Relaxed structures: amorphous Fe74Co14B12

A learned potential made each cell by melting and quenching, and DFT then relaxed it at 0 K.

A cell of the glass, with its volume free (12 B, 14 Co and 74 Fe atoms), relaxed in r2SCAN:
100
Lattice="10.3398 0 0 0 10.3398 0 0 0 10.3398" pbc="T T T"
Fe 1.371 1.315 0.037
Fe 4.999 2.995 0.049
Fe 0.866 3.947 0.014
Fe 9.225 6.066 0.006
Fe 5.111 6.922 0.116
Fe 9.291 1.743 0.226
Fe 1.683 9.126 0.164
Co 3.102 4.812 0.53
Fe 7.249 7.871 0.762
Co 9.618 8.449 0.849
Fe 6.97 3.05 1.346
Fe 3.16 7.168 1.34
Fe 4.624 9.121 1.315
Fe 7.583 0.091 1.421
Fe 5.23 1.106 1.503
Fe 9.144 4.212 1.515
Co 2.984 2.571 1.554
Fe 5.146 5.037 1.635
Fe 2.64 0.006 1.953
Fe 0.157 0.282 2.004
Fe 0.696 2.696 2.115
Fe 1.303 5.13 2.183
Fe 7.332 5.833 2.313
Fe 9.674 6.608 2.514
Fe 8.762 2.116 2.647
Fe 5.27 7.266 2.709
Fe 1.379 7.875 2.67
B 9.882 8.863 2.844
Fe 7.955 8.131 2.979
Fe 4.723 3.271 3.152
B 1.921 1.425 3.35
Fe 6.495 1.502 3.435
Fe 6.041 9.496 3.351
Fe 3.289 5.836 3.524
Co 3.985 1.04 3.553
Co 7.165 3.848 3.579
Co 3.492 8.816 3.598
Fe 8.636 0.007 3.721
Fe 9.508 4.116 4.111
Fe 2.161 3.383 4.21
B 6.648 7.165 4.238
Fe 1.062 9.94 4.21
Fe 0.095 1.838 4.355
Fe 5.578 5.345 4.416
Fe 0.778 5.857 4.457
Fe 9.855 8.219 4.775
B 3.941 4.111 4.949
Fe 8.47 6.317 4.92
B 7.097 0.436 5.121
Fe 8.028 2.229 5.147
Co 2.084 7.736 5.132
Fe 4.76 7.615 5.194
Fe 7.319 8.784 5.35
Fe 5.119 10.269 5.461
Fe 2.84 0.798 5.571
Fe 5.431 2.469 5.673
Fe 9.211 0.18 5.983
Fe 7.411 4.429 6.008
Fe 2.826 5.661 5.974
Co 0.966 4.078 6.225
B 9.513 4.977 6.178
Co 0.921 1.533 6.415
Co 6.57 6.727 6.363
Fe 0.212 6.819 6.581
Fe 0.875 9.299 6.629
Fe 3.041 2.973 6.659
Fe 4.955 4.662 6.674
Fe 3.408 8.994 6.694
Fe 9.237 2.991 7.015
Fe 7.143 0.679 7.245
Fe 8.627 8.346 7.225
Fe 5.845 8.943 7.352
Fe 4.467 6.804 7.681
Fe 4.692 0.904 7.858
B 6.439 5.389 7.921
Fe 8.467 5.83 7.851
B 4.702 3.063 8.013
Fe 6.781 3.228 8.027
Co 2.069 7.451 8.043
Fe 2.253 0.284 8.175
Fe 10.018 0.541 8.287
Co 2.575 4.91 8.287
Fe 0.301 5.223 8.296
Co 0.902 2.734 8.384
B 8.367 1.785 8.574
Fe 6.709 7.279 8.823
Fe 0.107 8.402 8.837
Fe 4.803 4.888 9.117
Fe 3.021 2.742 9.226
Fe 3.802 8.671 9.168
Fe 8.862 3.711 9.382
B 8.584 7.746 9.373
Fe 8.21 9.818 9.353
B 3.291 6.455 9.505
Fe 5.903 9.62 9.715
Fe 6.754 1.54 9.781
Co 3.727 0.619 10.123
Fe 6.98 5.089 10.115
Fe 1.255 6.589 10.329
B 10.158 10.155 10.263

A cell of the glass, with its volume free (12 B, 14 Co and 74 Fe atoms), relaxed in r2SCAN:
100
Lattice="10.3369 0 0 0 10.3369 0 0 0 10.3369" pbc="T T T"
Fe 1.442 2.472 0.138
Fe 8.707 6.803 0.223
Fe 3.483 1.19 0.348
Fe 4.926 5.343 0.338
Fe 9.972 8.977 0.586
Fe 6.606 0.923 0.68
Fe 2.79 6.255 0.928
Co 2.78 9.079 0.949
Co 3.551 3.666 1.317
Co 7.925 2.776 1.411
Fe 1.094 0.337 1.613
B 4.883 2.037 1.734
Fe 0.698 7.118 1.721
Fe 4.799 7.702 1.734
Fe 1.22 4.496 1.835
Fe 7.002 8.964 1.775
Co 6.913 5.998 1.893
Co 10.122 2.403 2.026
Fe 8.821 0.189 2.125
Fe 9.256 5.143 2.068
Fe 5.991 3.821 2.16
Fe 4.556 10.319 2.23
Fe 2.252 2.215 2.601
Fe 8.817 7.584 2.848
B 2.304 5.988 2.883
Fe 4.397 5.627 3.023
Co 2.626 7.971 3.01
Fe 6.551 1.258 3.073
Fe 0.304 9.026 3.339
Co 8.071 3.806 3.545
B 5.948 9.572 3.641
Fe 4.425 2.827 3.697
B 7.873 5.935 3.691
Fe 6.24 7.5 3.653
Fe 2.713 10.333 3.874
Fe 0.603 1.001 4.008
Fe 0.179 3.496 3.988
Fe 2.48 4.267 3.986
Fe 0.632 6.239 3.998
Fe 8.702 1.644 4.127
Fe 7.999 9.504 4.305
Co 6.236 5.086 4.431
Fe 4.265 8.508 4.573
Fe 4.97 0.777 4.777
B 4.303 4.562 5.022
Fe 2.848 6.409 4.983
Fe 2.407 2.214 5.235
Fe 6.382 2.868 5.235
Fe 9.136 5.502 5.231
Fe 1.782 8.59 5.323
Fe 9.796 7.899 5.407
Fe 7.456 7.205 5.554
B 1.636 0.375 5.823
Fe 9.895 10.151 5.778
Fe 8.704 3.312 5.907
Fe 5.128 6.565 5.908
Fe 6.113 9.364 5.85
Fe 0.896 4.405 6.03
Fe 7.757 1.018 6.246
B 5.375 4.465 6.42
Fe 3.612 10.261 6.527
Fe 0.276 1.975 6.551
Fe 4.272 2.614 6.564
B 5.705 1.085 6.754
Fe 3.22 4.827 6.776
Fe 7.298 5.079 6.921
B 8.97 6.817 6.916
Fe 0.977 6.631 7.036
Fe 8.132 8.926 7.092
Fe 3.342 7.686 7.22
Fe 1.256 9.397 7.447
Fe 6.362 2.994 7.816
Co 2.3 1.531 7.869
Fe 9.419 5.203 8.113
Fe 5.647 8.628 8.089
Co 9.46 0.224 8.176
Fe 8.816 2.726 8.165
Fe 5.219 5.744 8.247
Fe 1.181 3.868 8.34
Co 7.495 6.931 8.331
Fe 9.83 7.974 8.51
Fe 7.06 0.74 8.563
Fe 4.702 1.085 8.6
B 0.309 1.952 8.764
Fe 2.774 5.78 8.845
Co 3.277 9.631 8.872
Fe 3.556 3.397 8.994
Fe 1.68 7.911 9.474
Fe 1.196 0.143 9.583
B 7.575 2.475 9.748
Fe 4.116 7.548 9.685
Fe 7.798 9.113 9.718
Fe 7.346 4.724 9.931
Fe 0.521 5.86 9.929
Fe 5.585 2.919 10.216
Fe 9.681 3.722 10.231
Co 6.349 7.234 10.238
Fe 9.271 1.173 10.295
B 2.141 4.445 10.268
Co 5.232 9.548 10.328

A cell of the glass, with its volume free (12 B, 14 Co and 74 Fe atoms), relaxed in r2SCAN:
100
Lattice="10.3542 0 0 0 10.3542 0 0 0 10.3542" pbc="T T T"
Co 2.355 3.167 0.005
Fe 9.873 3.659 0.128
Fe 5.604 3.377 0.2
Fe 3.675 9.058 0.183
Fe 7.747 1.998 0.444
Fe 4.644 1.139 0.471
B 7.707 4.337 0.466
Fe 7.536 7.425 0.454
Fe 0.252 6.565 0.58
Fe 0.004 1.228 0.714
Co 6.037 9.604 0.696
Fe 8.53 9.852 1.005
Fe 3.792 4.972 1.13
Fe 5.056 7.25 1.115
Fe 0.775 9.183 1.118
B 1.083 2.808 1.411
B 9.364 7.867 1.468
Co 6.333 5.424 1.675
Fe 2.545 7.465 1.808
Co 3.3 2.455 1.932
Fe 1.329 4.779 1.964
Fe 8.778 5.621 2.102
Fe 2.606 0.129 2.295
Fe 7.36 3.364 2.414
Co 5.601 1.222 2.547
Fe 9.675 3.008 2.483
B 6.783 9.754 2.528
Fe 8.034 1.012 2.78
Fe 4.507 9.084 2.834
Fe 5.106 3.62 2.949
Fe 10.306 0.207 3.007
Fe 0.41 7.105 3.001
Fe 6.509 7.718 2.988
Fe 8.652 8.74 3.141
Co 4.288 6.17 3.234
B 1.3 9.018 3.18
Fe 1.428 2.158 3.284
B 2.084 5.995 3.591
Fe 2.937 3.987 3.839
Fe 6.693 5.674 4.015
Fe 2.614 7.964 4.246
B 6.668 3.723 4.336
Fe 3.861 1.593 4.402
Fe 0.572 4.526 4.414
Fe 8.611 4.097 4.523
Co 9 6.432 4.45
Fe 6.107 9.856 4.503
Fe 6.618 1.795 4.609
Fe 1.794 0.081 4.738
Fe 9.713 1.907 4.65
Fe 10.324 8.765 4.992
Fe 8.408 10.231 5.041
Fe 5.089 7.409 5.195
Fe 5.044 4.346 5.346
Fe 3.041 5.645 5.409
Fe 7.563 7.904 5.527
Co 0.911 6.649 5.606
Fe 1.564 2.475 5.651
Fe 3.96 9.643 5.669
B 3.094 7.533 6.142
Co 7.231 3.344 6.329
B 9.446 7.385 6.347
Fe 0.162 0.704 6.637
Fe 5.16 1.495 6.559
Fe 6.825 5.674 6.618
Fe 3.409 3.366 6.739
Fe 9.173 5.329 6.676
Fe 9.624 3.01 6.808
Co 7.932 1.196 6.866
Fe 1.567 8.821 6.86
Fe 1.179 4.581 6.973
Fe 6.403 9.585 6.951
B 6.013 7.555 7.091
Fe 2.676 0.808 7.208
Fe 4.591 5.99 7.324
Fe 9.129 9.258 7.27
Co 2.341 6.441 7.694
Fe 3.949 8.345 7.751
Co 5.577 3.813 7.851
Fe 0.062 6.777 8.111
Fe 7.899 7.36 8.082
Fe 1.195 2.489 8.386
B 10.024 4.358 8.441
B 2.644 9.625 8.63
Fe 6.438 1.69 8.695
Fe 4.717 10.327 8.675
Co 3.956 2.208 8.774
Fe 7.882 3.677 8.753
Fe 9.18 1.39 8.861
Fe 0.595 10.158 8.864
Fe 3.658 4.493 9.005
Fe 7.493 9.85 9.135
Fe 5.781 8.013 9.156
Fe 1.353 5.113 9.505
Fe 1.679 8.012 9.487
Fe 6.1 5.59 9.566
Co 8.833 5.683 9.6
Fe 3.657 6.712 9.695
Fe 9.479 8.408 9.708
Fe 2.408 0.725 10.085

A cell of the glass, with its volume free (12 B, 14 Co and 74 Fe atoms), relaxed in r2SCAN:
100
Lattice="10.3408 0 0 0 10.3408 0 0 0 10.3408" pbc="T T T"
Fe 4.227 1.592 0.148
Fe 0.461 7.077 0.073
Fe 3.959 9.195 0.073
Fe 2.111 5.203 0.188
Co 4.302 3.909 0.331
Fe 8.211 8.3 0.338
Fe 4.272 6.325 0.499
B 2.567 7.568 0.556
Co 6.489 4.839 0.688
Fe 8.697 5.885 0.666
Fe 6.056 0.082 0.91
Co 8.423 3.411 0.992
Fe 2.064 0.774 1.054
Co 8.105 1.099 1.181
Fe 9.892 9.804 1.182
Fe 5.871 7.898 1.288
Fe 0.011 2.078 1.396
Co 2.142 3.131 1.499
Fe 6.107 2.73 1.823
Fe 1.622 8.911 1.797
Fe 0.136 4.985 1.907
B 3.313 4.946 1.996
Fe 2.089 6.582 2.269
Fe 4.108 0.754 2.427
Fe 9.771 7.369 2.363
Fe 5.378 5.498 2.541
Co 7.425 6.736 2.459
Fe 3.851 8.291 2.557
Fe 7.796 9.118 2.737
B 5.649 9.453 2.708
B 0.741 0.4 2.758
B 7.932 2.432 2.959
Fe 4.075 3.324 3.009
Fe 7.936 4.565 2.962
Fe 9.094 0.746 3.348
Fe 6.552 0.923 3.53
Fe 9.897 3.098 3.489
Fe 1.757 4.528 3.521
B 1.966 8.174 3.649
Fe 1.846 2.07 3.778
Co 10.25 9.097 3.849
Co 2.388 10.137 3.905
B 9.925 5.141 4.057
Fe 5.852 7.787 4.098
Co 6.285 3.215 4.288
Fe 3.831 5.621 4.258
Fe 0.942 6.614 4.42
Fe 8.528 7.019 4.519
Fe 4.783 9.975 4.483
Fe 4.074 1.925 4.824
Fe 6.398 5.56 4.879
B 2.89 3.727 4.965
Fe 3.523 7.94 5.085
Fe 7.645 9.658 5.235
Fe 0.284 0.803 5.335
Fe 8.272 2.055 5.284
Co 8.473 4.418 5.278
Fe 0.674 3.784 5.598
Fe 1.398 8.7 5.669
B 6.925 7.565 5.896
Fe 5.882 1.239 6.138
Co 4.611 4.089 6.092
Fe 2.445 5.766 6.223
Fe 3.18 0.354 6.327
Fe 10.039 6.006 6.274
Fe 9.389 8.434 6.442
Fe 5.455 8.989 6.477
Fe 4.985 6.532 6.612
Fe 2.601 2.858 6.843
Fe 6.845 3.441 6.967
Fe 7.541 5.962 7.081
Fe 8.922 0.512 7.269
B 6.934 10.258 7.261
Fe 9.274 4.003 7.425
Fe 0.961 10.121 7.496
Fe 3.173 8.706 7.556
Fe 0.484 2.228 7.659
Fe 0.927 7.533 7.729
Fe 7.387 8.375 7.919
B 6.888 1.507 7.99
Fe 4.639 2.46 8.114
Fe 1.121 4.912 8.051
Fe 3.435 4.72 8.34
Fe 5.232 0.029 8.568
Fe 9.266 6.478 8.626
Fe 5.638 4.89 8.665
Fe 5.003 7.644 8.726
Co 2.776 0.674 8.787
Fe 9.669 8.987 8.928
Fe 2.74 6.902 8.982
Fe 8.664 2.272 9.058
Fe 7.865 4.507 9.187
Fe 7.671 0.079 9.392
Fe 2.185 2.832 9.448
Fe 0.203 0.883 9.622
Co 6.846 6.71 9.662
Fe 1.622 9.117 9.687
Co 6.392 2.419 9.779
B 6.28 8.893 9.801
Fe 10.289 4.047 9.894
